Relaxed structures from a DFT study of these cases:
- interstitial C in Mo5Si3 (I4/mcm)
- C on Si's site in Mo5Si3 (I4/mcm)
- off-center C on Mo's site in Mo5Si3 (I4/mcm)

They can include metastable forms and reference structures, such as a clean host or a free molecule. Learned potentials proposed many of the starting structures, and made any amorphous part.

A periodic cell (CMo120Si72), relaxed in r2SCAN:
193
Lattice="-9.6414 9.6414 0 -9.6414 -9.6414 0 0 9.6414 14.6871" pbc="T T T"
Si -8.032 -6.43 0.002
Mo -12.3 -5.559 0.002
Si -11.253 -3.209 0
Mo -4.14 -2.711 0.049
Mo -8.903 -2.162 0.002
Si -6.435 -1.608 0.008
Mo -2.11 -0.681 0.049
Si -3.213 1.615 0.008
Si -8.009 3.188 0.028
Mo -9.644 -4.818 1.224
Mo -14.46 -0.002 1.224
Si -9.643 -0.002 1.224
Si -14.493 4.79 1.224
Mo -9.63 4.809 1.197
Si -4.819 4.823 1.224
C -12.052 7.231 1.224
Si -9.611 9.672 1.224
Mo -4.832 0.012 1.251
Si -12.851 -1.612 2.448
Mo -11.803 0.739 2.446
Si -16.072 1.61 2.446
Si -6.453 1.632 2.42
Si -11.249 3.206 2.44
Mo -12.352 5.502 2.399
Si -8.027 6.429 2.44
Mo -5.559 6.983 2.446
Mo -10.322 7.532 2.399
Mo -12.306 -4.076 2.45
Si -8.044 -3.208 2.454
Mo -5.608 -2.665 2.487
Mo -10.386 -2.156 2.45
Mo -7.494 -0.731 2.46
Mo -2.156 0.788 2.487
Mo -18.54 2.163 2.454
Mo -8.915 2.158 2.452
Mo -13.711 2.661 2.452
Mo -4.09 2.673 2.46
Si -1.613 3.223 2.454
Mo -16.625 4.078 2.454
Mo -6.979 4.095 2.452
Mo -7.482 8.89 2.452
Si -3.279 -1.541 2.642
Mo -9.644 -4.819 3.676
Mo -14.462 0 3.675
Si -9.648 0.003 3.675
Mo -4.874 0.054 3.699
Si -14.471 4.813 3.678
Mo -9.663 4.842 3.654
Si -4.824 4.827 3.675
Si -9.634 9.65 3.678
Si -11.256 -3.206 4.897
Mo -8.907 -2.157 4.9
Si -6.445 -1.605 4.911
Mo -11.803 -0.737 4.897
Mo -7.497 0.754 4.905
Si -12.852 1.615 4.9
Si -3.215 1.624 4.911
Mo -10.388 2.163 4.899
Mo -15.203 2.66 4.899
Mo -5.575 2.676 4.905
Si -17.671 3.209 4.902
Si -8.044 3.223 4.883
Mo -12.308 4.084 4.909
Mo -2.664 4.087 4.9
Mo -16.627 5.558 4.901
Mo -6.983 5.567 4.899
Si -11.264 6.443 4.862
Mo -13.733 6.981 4.899
Mo -4.083 6.982 4.897
Mo -8.904 7.487 4.909
Si -6.435 8.031 4.9
Mo -11.802 8.913 4.899
Mo -7.481 10.383 4.899
Mo -10.379 11.807 4.901
Mo -9.643 -4.819 6.121
Mo -14.461 -0.001 6.124
Si -9.646 0.004 6.123
Mo -4.828 0.007 6.133
Si -14.466 4.819 6.124
Mo -9.653 4.832 6.11
Si -4.825 4.825 6.123
Si -9.64 9.646 6.124
Si -8.03 -3.208 7.346
Mo -10.384 -2.158 7.344
Mo -7.487 -0.738 7.347
Mo -11.802 0.741 7.346
Mo -8.903 2.166 7.344
Mo -13.721 2.659 7.348
Mo -4.082 2.667 7.347
Si -11.257 3.211 7.335
Si -1.613 3.209 7.346
Mo -16.62 4.077 7.347
Mo -6.987 4.082 7.344
Mo -12.306 5.567 7.343
Mo -2.662 5.563 7.344
Si -8.032 6.437 7.335
Mo -5.561 6.981 7.346
Mo -10.387 7.485 7.343
Si -12.852 8.032 7.344
Si -3.209 8.03 7.346
Mo -7.48 8.901 7.348
Si -6.43 11.251 7.346
Mo -8.897 11.8 7.347
Si -6.436 1.615 7.35
Mo -15.209 6.981 7.35
Mo -11.802 10.388 7.35
Si -9.643 0.001 8.568
Si -14.46 4.819 8.567
Mo -9.645 4.824 8.56
Si -4.822 4.823 8.568
Mo -14.461 9.641 8.573
Si -9.64 9.639 8.567
Mo -4.817 9.638 8.575
Mo -9.642 14.463 8.561
Mo -8.894 -2.16 9.785
Mo -11.798 -0.746 9.792
Mo -7.483 0.744 9.788
Si -12.846 1.609 9.8
Mo -10.382 2.162 9.787
Mo -15.201 2.655 9.791
Mo -5.565 2.662 9.788
Si -8.032 3.211 9.789
Mo -12.302 4.08 9.789
Mo -2.661 4.074 9.785
Mo -16.616 5.559 9.788
Mo -6.982 5.562 9.787
Si -11.253 6.432 9.789
Si -1.61 6.431 9.791
Mo -13.72 6.979 9.791
Mo -4.075 6.977 9.792
Mo -8.901 7.481 9.789
Si -16.074 8.029 9.789
Si -6.43 8.025 9.8
Mo -11.8 8.899 9.791
Mo -7.476 10.38 9.791
Si -12.849 11.253 9.789
Mo -10.38 11.795 9.788
Si -8.026 12.847 9.785
Si -9.637 0.001 11.011
Si -14.457 4.817 11.012
Mo -9.642 4.821 11.011
Si -4.822 4.816 11.011
Mo -14.46 9.639 11.014
Si -9.638 9.637 11.012
Mo -4.81 9.63 11.025
Mo -9.635 14.455 11.002
Mo -11.795 0.737 12.226
Si -6.432 1.612 12.233
Mo -8.9 2.161 12.236
Mo -13.716 2.658 12.236
Si -11.252 3.206 12.235
Mo -6.981 4.08 12.236
Mo -2.66 5.55 12.236
Mo -12.301 5.558 12.238
Si -17.658 6.426 12.224
Si -8.027 6.431 12.235
Mo -15.196 6.977 12.235
Mo -5.558 6.975 12.226
Mo -10.379 7.48 12.238
Mo -0.729 7.481 12.236
Si -12.847 8.026 12.238
Mo -17.118 8.904 12.234
Mo -7.479 8.895 12.236
Mo -11.798 10.375 12.235
Mo -8.887 11.786 12.229
Mo -13.725 12.297 12.234
Si -11.247 12.838 12.224
Mo -6.965 13.708 12.229
Si -3.199 8.019 12.273
Si -6.418 11.239 12.252
Mo -9.588 14.408 13.436
Si -9.633 0.008 13.457
Si -14.456 4.817 13.46
Mo -9.642 4.821 13.46
Si -4.829 4.812 13.457
Mo -14.46 9.639 13.459
Si -9.638 9.635 13.46
Mo -4.8 9.62 13.481
Si -11.183 16.004 14.493
Mo -12.307 13.674 14.648
Mo -8.854 17.127 14.648
Mo -10.392 2.16 14.683
Mo -6.98 5.572 14.683
Mo -13.717 6.976 14.685
Si -16.06 8.028 14.681
Mo -11.797 8.897 14.685
Mo -17.12 10.384 14.681
Mo -7.483 10.367 14.683
Si -12.849 11.239 14.681
Mo -10.372 11.789 14.675
Mo -15.205 12.299 14.681
Mo -5.547 12.304 14.683
Mo -6.968 15.193 14.675

A periodic cell (CMo120Si71), relaxed in r2SCAN:
192
Lattice="-9.6414 9.6414 0 -9.6414 -9.6414 0 0 9.6414 14.6871" pbc="T T T"
Si -11.254 -3.208 0.002
Mo -13.723 -2.661 -0.001
Mo -11.801 -0.739 -0.001
Mo -7.484 0.731 0.014
Mo -10.385 2.154 0.013
Mo -5.551 2.663 0.014
Si -8.024 3.203 0.016
Mo -6.974 5.564 0.013
Si -11.248 6.428 0.003
Mo -9.64 -4.822 1.216
Mo -14.46 -0.002 1.222
Si -9.643 -0.004 1.229
Mo -4.817 -0.004 1.226
Si -14.459 4.82 1.219
Mo -9.639 4.818 1.23
Si -4.817 4.822 1.229
Si -9.64 9.638 1.219
Mo -12.304 -4.082 2.446
Si -8.029 -3.209 2.44
Mo -5.56 -2.663 2.445
Mo -10.38 -2.158 2.446
Si -12.848 -1.614 2.449
Mo -2.158 0.739 2.445
Si -16.072 1.61 2.442
Mo -18.541 2.156 2.437
Mo -13.718 2.659 2.444
Si -1.611 3.209 2.44
Mo -16.618 4.079 2.437
Mo -12.301 5.557 2.449
Mo -10.378 7.481 2.449
Mo -7.479 8.898 2.444
Mo -7.481 -0.745 2.453
Mo -11.802 0.741 2.452
Si -6.431 1.611 2.453
Mo -8.9 2.157 2.455
Mo -4.076 2.66 2.453
Si -11.252 3.207 2.451
Mo -6.978 4.079 2.455
Si -8.028 6.431 2.451
Mo -5.562 6.981 2.452
Si -12.846 8.026 2.45
Mo -9.645 -4.817 3.665
Mo -14.459 -0.003 3.674
Si -9.643 0 3.677
Mo -4.82 -0.001 3.674
Si -14.459 4.82 3.667
Mo -9.642 4.821 3.676
Si -4.82 4.822 3.677
Si -9.64 9.638 3.667
Si -11.256 -3.206 4.889
Mo -8.9 -2.16 4.896
Si -6.433 -1.608 4.9
Mo -11.801 -0.74 4.902
Mo -7.485 0.741 4.898
Si -12.853 1.614 4.912
Si -3.213 1.613 4.9
Mo -10.386 2.159 4.902
Mo -15.199 2.659 4.883
Mo -5.562 2.664 4.898
Si -17.672 3.21 4.866
Si -8.031 3.21 4.904
Mo -12.304 4.079 4.901
Mo -2.661 4.08 4.896
Mo -16.617 5.571 4.874
Mo -6.979 5.565 4.902
Si -11.256 6.435 4.898
Mo -13.724 6.981 4.899
Mo -4.081 6.98 4.902
Mo -8.899 7.483 4.901
Si -6.435 8.033 4.912
Mo -11.802 8.903 4.899
Mo -7.479 10.378 4.883
Mo -10.392 11.797 4.874
Mo -9.642 -4.82 6.114
Mo -14.468 0.005 6.125
Si -9.644 -0.002 6.126
Mo -4.822 0.001 6.125
Si -14.458 4.821 6.114
Mo -9.644 4.824 6.126
Si -4.818 4.823 6.126
Si -9.641 9.638 6.114
Si -8.031 -3.209 7.34
Mo -10.384 -2.173 7.349
Si -16.095 1.633 7.331
Si -6.438 1.617 7.344
Mo -8.909 2.161 7.347
Si -1.612 3.21 7.34
Mo -16.624 4.092 7.265
Mo -6.982 4.088 7.347
Mo -12.313 5.568 7.348
Mo -2.648 5.563 7.349
Mo -10.389 7.492 7.348
Si -12.854 8.033 7.347
Mo -8.913 11.804 7.265
Mo -7.486 -0.741 7.351
Mo -11.805 0.736 7.351
Mo -13.75 2.669 7.379
Mo -4.08 2.666 7.351
Si -11.268 3.209 7.353
Si -8.03 6.448 7.353
Mo -15.213 6.972 7.352
Mo -5.557 6.984 7.351
Si -3.219 8.04 7.359
Mo -7.49 8.929 7.379
Mo -11.793 10.393 7.352
Si -9.644 -0.005 8.57
Si -14.492 4.818 8.563
Mo -9.648 4.827 8.569
Si -4.816 4.823 8.57
Mo -14.464 9.643 8.574
Si -9.639 9.672 8.563
Mo -4.856 9.677 8.583
Mo -9.562 14.382 8.567
Mo -8.898 -2.17 9.788
Mo -11.803 -0.753 9.791
Mo -7.482 0.74 9.791
Si -12.88 1.63 9.793
Mo -10.39 2.161 9.791
Mo -15.431 2.725 9.817
Mo -5.561 2.662 9.791
Si -8.032 3.211 9.79
Mo -12.327 4.074 9.792
Mo -2.651 4.077 9.788
Mo -16.723 5.357 9.795
Mo -6.982 5.569 9.791
Si -11.263 6.442 9.791
Si -1.569 6.39 9.792
Mo -13.739 6.973 9.787
Mo -4.068 6.983 9.791
Mo -8.895 7.506 9.792
Si -16.085 7.988 9.788
Si -6.451 8.06 9.793
Mo -11.794 8.918 9.787
Mo -7.546 10.61 9.817
Si -12.809 11.265 9.788
Mo -10.178 11.903 9.795
C -8.028 12.849 10.309
Si -9.642 -0.005 11.012
Si -14.467 4.831 11.021
Mo -9.647 4.826 11.013
Si -4.815 4.821 11.012
Mo -14.462 9.641 11.008
Si -9.652 9.646 11.021
Mo -4.841 9.662 11.015
Mo -9.573 14.394 10.998
Mo -11.802 0.732 12.234
Si -6.434 1.613 12.238
Mo -8.905 2.159 12.234
Mo -13.736 2.667 12.211
Si -11.261 3.206 12.231
Mo -6.98 4.084 12.234
Mo -12.305 5.565 12.24
Mo -2.649 5.553 12.236
Si -17.666 6.423 12.244
Si -8.026 6.44 12.231
Mo -15.208 6.968 12.228
Mo -5.553 6.981 12.234
Mo -10.385 7.484 12.24
Mo -0.733 7.469 12.236
Si -12.853 8.032 12.235
Si -3.205 8.026 12.222
Mo -17.126 8.897 12.229
Mo -7.487 8.915 12.211
Mo -11.788 10.388 12.228
Mo -13.717 12.305 12.229
Si -11.243 12.845 12.244
Si -6.414 11.235 12.329
Mo -8.874 11.787 12.251
Mo -6.966 13.695 12.251
Si -9.64 -0.004 13.457
Si -14.456 4.82 13.469
Mo -9.641 4.821 13.458
Si -4.817 4.819 13.457
Mo -14.461 9.64 13.458
Si -9.641 9.635 13.469
Mo -4.804 9.625 13.47
Mo -9.636 14.457 13.46
Mo -10.382 2.157 14.681
Si -8.026 3.205 14.679
Mo -12.302 4.077 14.681
Mo -6.977 5.561 14.681
Mo -4.074 6.973 14.684
Mo -8.897 7.482 14.681
Si -16.072 8.028 14.681
Si -6.431 8.028 14.677
Mo -2.153 8.895 14.684
Mo -17.122 10.377 14.683
Si -12.849 11.251 14.681
Si -3.207 11.251 14.677
Mo -15.198 12.302 14.683
Mo -12.299 13.717 14.685
Mo -8.896 17.12 14.685

A periodic cell (CMo120Si71), relaxed in r2SCAN:
192
Lattice="-9.6414 9.6414 0 -9.6414 -9.6414 0 0 9.6414 14.6871" pbc="T T T"
Mo -6.98 -4.079 -0.001
Mo -13.72 -2.662 -0.001
Mo -5.562 2.662 -0.001
Mo -12.303 4.079 -0.001
Mo -9.64 -4.828 1.222
Mo -14.469 -0.002 1.222
Si -9.641 0 1.222
Mo -4.814 0.002 1.222
Si -14.462 4.821 1.221
Mo -9.643 4.828 1.222
Si -4.821 4.821 1.221
Si -9.641 9.641 1.235
Mo -12.303 -4.079 2.448
Si -8.029 -3.21 2.447
Mo -5.562 -2.662 2.448
Mo -10.381 -2.16 2.445
Si -12.851 -1.612 2.447
Mo -7.482 -0.74 2.445
Mo -11.801 0.74 2.445
Mo -2.159 0.741 2.448
Si -16.076 1.613 2.445
Si -6.432 1.612 2.447
Mo -18.542 2.159 2.448
Mo -8.902 2.16 2.445
Mo -13.72 2.662 2.448
Mo -4.08 2.662 2.445
Si -11.253 3.21 2.447
Si -1.613 3.207 2.445
Mo -16.62 4.08 2.445
Mo -6.98 4.079 2.448
Mo -12.304 5.562 2.445
Si -8.029 6.434 2.445
Mo -5.562 6.979 2.445
Mo -10.382 7.483 2.448
Si -12.849 8.029 2.445
Mo -7.483 8.901 2.448
Mo -9.642 -4.821 3.672
Mo -14.462 0.001 3.672
Si -9.641 0 3.671
Mo -4.82 -0.001 3.672
Si -14.462 4.821 3.672
Mo -9.641 4.821 3.672
Si -4.821 4.821 3.672
Si -9.641 9.641 3.675
Si -11.253 -3.208 4.899
Mo -8.901 -2.159 4.896
Si -6.433 -1.612 4.899
Mo -11.8 -0.741 4.896
Mo -7.483 0.741 4.896
Si -12.85 1.612 4.899
Si -3.209 1.613 4.896
Mo -10.382 2.159 4.896
Mo -15.203 2.662 4.896
Mo -5.563 2.662 4.898
Si -17.67 3.209 4.896
Si -8.03 3.208 4.899
Mo -12.303 4.078 4.898
Mo -2.662 4.08 4.896
Mo -16.621 5.563 4.898
Mo -6.979 5.561 4.896
Si -11.255 6.432 4.896
Mo -13.721 6.979 4.896
Mo -4.078 6.98 4.898
Mo -8.901 7.482 4.897
Si -6.432 8.028 4.896
Mo -11.801 8.901 4.897
Mo -7.482 10.381 4.897
Mo -10.381 11.801 4.897
Mo -9.639 -4.817 6.121
Mo -14.459 -0.003 6.121
Si -9.641 0 6.121
Mo -4.824 0.003 6.121
Si -14.462 4.821 6.123
Mo -9.644 4.817 6.121
Si -4.821 4.821 6.123
Si -9.641 9.641 6.122
Mo -10.37 -2.155 7.343
Mo -7.486 -0.729 7.343
Mo -11.797 0.729 7.343
Mo -8.912 2.155 7.343
Mo -13.717 2.662 7.346
Mo -4.08 2.661 7.345
Si -1.611 3.213 7.347
Mo -16.622 4.08 7.345
Mo -6.979 4.076 7.346
Mo -12.302 5.561 7.345
Mo -2.662 5.565 7.346
Si -8.03 6.428 7.347
Mo -15.207 6.979 7.346
Mo -5.561 6.981 7.345
Mo -10.382 7.482 7.347
Si -12.855 8.03 7.347
Mo -7.482 8.901 7.347
Mo -11.801 10.382 7.347
Si -6.428 11.252 7.347
Mo -8.901 11.801 7.347
Si -6.442 1.614 7.362
Si -11.256 3.199 7.362
Si -17.668 6.442 7.362
Si -3.199 8.027 7.362
Si -9.641 0 8.567
Si -14.462 4.821 8.574
Mo -9.645 4.807 8.572
Si -4.821 4.821 8.574
Mo -14.476 9.645 8.572
Si -9.641 9.641 8.57
Mo -4.807 9.638 8.572
Mo -9.638 14.476 8.572
Mo -8.928 -2.098 9.84
Mo -11.739 -0.714 9.84
Mo -7.544 0.714 9.84
Si -12.849 1.612 9.793
Mo -10.355 2.098 9.84
Mo -5.584 2.648 9.794
Mo -15.208 2.665 9.793
Si -8.03 3.208 9.793
Mo -12.289 4.058 9.794
Mo -2.665 4.075 9.793
Mo -16.635 5.584 9.794
Mo -6.977 5.567 9.793
Si -11.255 6.427 9.792
Si -1.612 6.434 9.793
Mo -13.716 6.977 9.793
Mo -4.058 6.994 9.794
Mo -8.904 7.48 9.793
Si -16.075 8.03 9.793
Si -6.427 8.028 9.792
Mo -11.803 8.904 9.793
Mo -7.48 10.379 9.793
Si -12.855 11.255 9.792
Mo -10.379 11.803 9.793
Si -8.028 12.855 9.792
Si -14.462 4.821 11.015
Mo -9.641 4.809 11.017
Si -4.821 4.821 11.015
Mo -14.473 9.641 11.017
Si -9.641 9.641 11.016
Mo -4.809 9.641 11.017
Mo -9.641 14.473 11.017
C -9.641 0 11.37
Mo -11.73 0.694 12.174
Si -6.436 1.622 12.239
Mo -8.947 2.089 12.174
Mo -13.704 2.654 12.234
Si -11.263 3.206 12.239
Mo -6.987 4.063 12.234
Mo -12.304 5.566 12.237
Mo -2.654 5.578 12.234
Si -17.661 6.436 12.239
Si -8.027 6.426 12.238
Mo -15.22 6.987 12.234
Mo -5.566 6.979 12.237
Mo -10.378 7.48 12.239
Mo -0.694 7.553 12.174
Si -12.857 8.027 12.238
Si -3.206 8.02 12.239
Mo -17.194 8.947 12.174
Mo -7.48 8.904 12.239
Mo -11.803 10.378 12.239
Si -6.426 11.256 12.238
Mo -8.904 11.803 12.239
Mo -13.717 12.304 12.237
Si -11.256 12.857 12.238
Mo -6.979 13.717 12.237
Si -9.641 0 13.475
Si -14.462 4.821 13.459
Mo -9.638 4.805 13.459
Si -4.821 4.821 13.459
Mo -14.478 9.638 13.459
Si -9.641 9.641 13.461
Mo -4.805 9.645 13.459
Mo -9.645 14.478 13.459
Mo -10.371 2.146 14.678
Si -8.027 3.2 14.668
Mo -12.304 4.078 14.685
Si -11.252 6.428 14.683
Mo -4.078 6.979 14.685
Mo -8.901 7.48 14.683
Si -16.082 8.027 14.668
Si -6.428 8.031 14.683
Mo -11.803 8.901 14.683
Mo -2.146 8.911 14.678
Mo -17.137 10.371 14.678
Mo -7.48 10.382 14.683
Si -12.855 11.252 14.683
Si -3.2 11.256 14.668
Mo -10.382 11.803 14.683
Mo -15.205 12.304 14.685
Si -8.031 12.855 14.683
Mo -6.979 15.205 14.685
Si -11.256 16.082 14.668
Mo -8.911 17.137 14.678

A periodic cell (CMo119Si72), relaxed in r2SCAN:
192
Lattice="-9.6414 9.6414 0 -9.6414 -9.6414 0 0 9.6414 14.6871" pbc="T T T"
Si -8.03 -6.425 0
Mo -12.297 -5.56 -0.001
Si -11.254 -3.189 0
Mo -8.904 -2.146 0.001
Si -16.082 -1.611 0.009
Mo -11.813 -0.711 0
Mo -17.145 0.731 0.001
Mo -7.511 0.758 0.001
Si -12.88 1.69 0.009
Mo -5.546 2.666 0.005
Mo -8.933 7.47 0.011
Mo -10.473 2.315 0.056
C -11.326 4.09 0.69
Mo -9.644 -4.815 1.222
Mo -14.468 0.004 1.225
Si -9.66 0.039 1.221
Mo -4.816 -0.009 1.22
Si -14.417 4.765 1.184
Si -4.81 4.824 1.224
Si -9.65 9.635 1.224
Mo -9.515 4.868 1.255
Mo -12.235 5.384 2.24
Mo -12.294 -4.08 2.444
Si -8.023 -3.203 2.432
Mo -5.541 -2.692 2.425
Mo -10.38 -2.148 2.443
Si -12.843 -1.606 2.446
Mo -7.488 -0.742 2.441
Mo -2.167 0.731 2.443
Mo -11.819 0.757 2.441
Si -16.094 1.606 2.44
Si -6.418 1.604 2.443
Mo -18.545 2.16 2.443
Si -1.607 3.204 2.447
Mo -16.62 4.088 2.446
Mo -5.533 6.982 2.449
Mo -10.38 7.458 2.429
Si -12.831 7.976 2.415
Mo -8.868 2.162 2.458
Mo -13.772 2.642 2.487
Mo -4.069 2.664 2.451
Mo -6.948 4.086 2.465
Si -7.985 6.463 2.517
Mo -7.489 8.906 2.457
Si -11.225 3.153 2.57
Si -14.438 4.82 3.65
Mo -9.64 -4.817 3.669
Mo -14.468 -0.007 3.676
Si -9.644 0.003 3.67
Mo -4.81 -0.018 3.664
Mo -9.606 4.814 3.689
Si -4.803 4.822 3.676
Si -9.65 9.633 3.667
Si -11.251 -3.209 4.893
Mo -8.898 -2.161 4.889
Si -6.43 -1.621 4.876
Mo -11.8 -0.744 4.904
Mo -7.475 0.73 4.899
Si -12.844 1.613 4.904
Si -3.203 1.601 4.894
Mo -10.367 2.148 4.924
Mo -15.211 2.656 4.904
Mo -5.552 2.655 4.894
Si -17.674 3.208 4.888
Si -8.019 3.2 4.915
Mo -12.306 4.088 4.919
Mo -2.657 4.076 4.895
Mo -16.617 5.553 4.889
Mo -6.965 5.55 4.907
Si -11.253 6.411 4.855
Mo -13.717 6.967 4.88
Mo -4.075 6.982 4.903
Mo -8.907 7.486 4.903
Si -6.438 8.023 4.902
Mo -11.799 8.878 4.882
Mo -7.486 10.382 4.896
Mo -10.382 11.797 4.894
Mo -9.64 -4.821 6.119
Mo -14.463 -0.001 6.12
Si -9.636 -0.01 6.122
Mo -4.819 -0.009 6.114
Si -14.467 4.818 6.113
Mo -9.639 4.824 6.132
Si -4.814 4.818 6.122
Si -9.645 9.639 6.119
Si -8.028 -3.209 7.339
Mo -10.382 -2.161 7.343
Mo -7.48 -0.745 7.34
Mo -11.8 0.74 7.348
Si -6.429 1.607 7.343
Mo -13.724 2.662 7.347
Mo -4.08 2.658 7.34
Si -11.256 3.207 7.347
Si -1.611 3.206 7.34
Mo -16.625 4.082 7.343
Mo -6.979 4.075 7.346
Mo -12.304 5.564 7.343
Mo -2.661 5.563 7.343
Si -8.029 6.435 7.349
Mo -15.199 6.978 7.336
Mo -5.563 6.982 7.344
Mo -10.387 7.48 7.344
Si -12.849 8.028 7.338
Si -3.209 8.032 7.345
Mo -7.485 8.901 7.349
Mo -11.8 10.378 7.341
Si -6.437 11.255 7.342
Mo -8.902 11.8 7.343
Mo -8.894 2.157 7.354
Si -9.642 -0.002 8.569
Si -14.467 4.821 8.566
Mo -9.642 4.819 8.572
Si -4.829 4.82 8.565
Mo -14.462 9.637 8.565
Si -9.645 9.641 8.57
Mo -4.829 9.645 8.568
Mo -9.641 14.465 8.568
Mo -8.904 -2.158 9.79
Mo -11.808 -0.737 9.788
Mo -7.484 0.738 9.795
Si -12.854 1.618 9.789
Mo -10.385 2.162 9.792
Mo -15.21 2.665 9.793
Mo -5.567 2.657 9.788
Si -8.031 3.209 9.805
Mo -12.307 4.085 9.79
Mo -2.675 4.071 9.765
Mo -16.624 5.563 9.793
Mo -6.986 5.562 9.791
Si -11.255 6.438 9.793
Si -1.62 6.432 9.796
Mo -13.724 6.98 9.79
Mo -4.08 6.986 9.775
Mo -8.903 7.489 9.797
Si -16.076 8.026 9.786
Si -6.435 8.029 9.804
Mo -11.803 8.903 9.794
Mo -7.49 10.385 9.794
Si -12.854 11.247 9.79
Mo -10.39 11.802 9.798
Si -8.036 12.851 9.799
Si -9.645 0.006 11.014
Si -14.465 4.825 11.015
Mo -9.644 4.827 11.018
Si -4.833 4.827 11.012
Mo -14.469 9.637 11.016
Mo -4.827 9.65 11.014
Si -9.655 9.654 11.025
Mo -9.639 14.472 11.016
Mo -11.803 0.747 12.234
Si -6.453 1.61 12.245
Mo -8.907 2.164 12.245
Mo -13.727 2.664 12.238
Si -11.258 3.214 12.237
Mo -6.976 4.097 12.248
Mo -12.305 5.569 12.239
Mo -2.68 5.582 12.165
Mo -15.213 6.982 12.24
Mo -5.561 6.973 12.24
Mo -10.389 7.498 12.244
Mo -0.744 7.492 12.227
Si -12.853 8.042 12.241
Si -3.215 8.042 12.247
Mo -17.129 8.891 12.233
Mo -7.499 8.906 12.24
Si -6.448 11.259 12.242
Mo -13.751 12.309 12.222
Si -11.286 12.88 12.173
Mo -6.979 13.727 12.246
Si -8.034 6.441 12.251
Mo -11.815 10.418 12.271
Mo -8.921 11.814 12.255
Si -8.048 16.063 12.273
Si -9.645 -0.002 13.462
Si -14.455 4.823 13.462
Mo -9.65 4.828 13.463
Si -4.732 4.787 13.47
Mo -14.472 9.649 13.465
Mo -4.837 9.648 13.464
Si -9.661 9.678 13.474
Mo -9.689 14.438 13.474
Si -11.322 16.013 14.619
Mo -10.386 2.161 14.685
Mo -6.973 5.568 14.678
Mo -13.719 6.979 14.683
Mo -4.078 6.963 14.675
Si -6.441 8.033 14.685
Mo -2.162 8.91 14.678
Si -3.21 11.251 14.684
Mo -15.203 12.305 14.682
Si -8.009 12.853 14.676
Mo -6.956 15.206 14.672
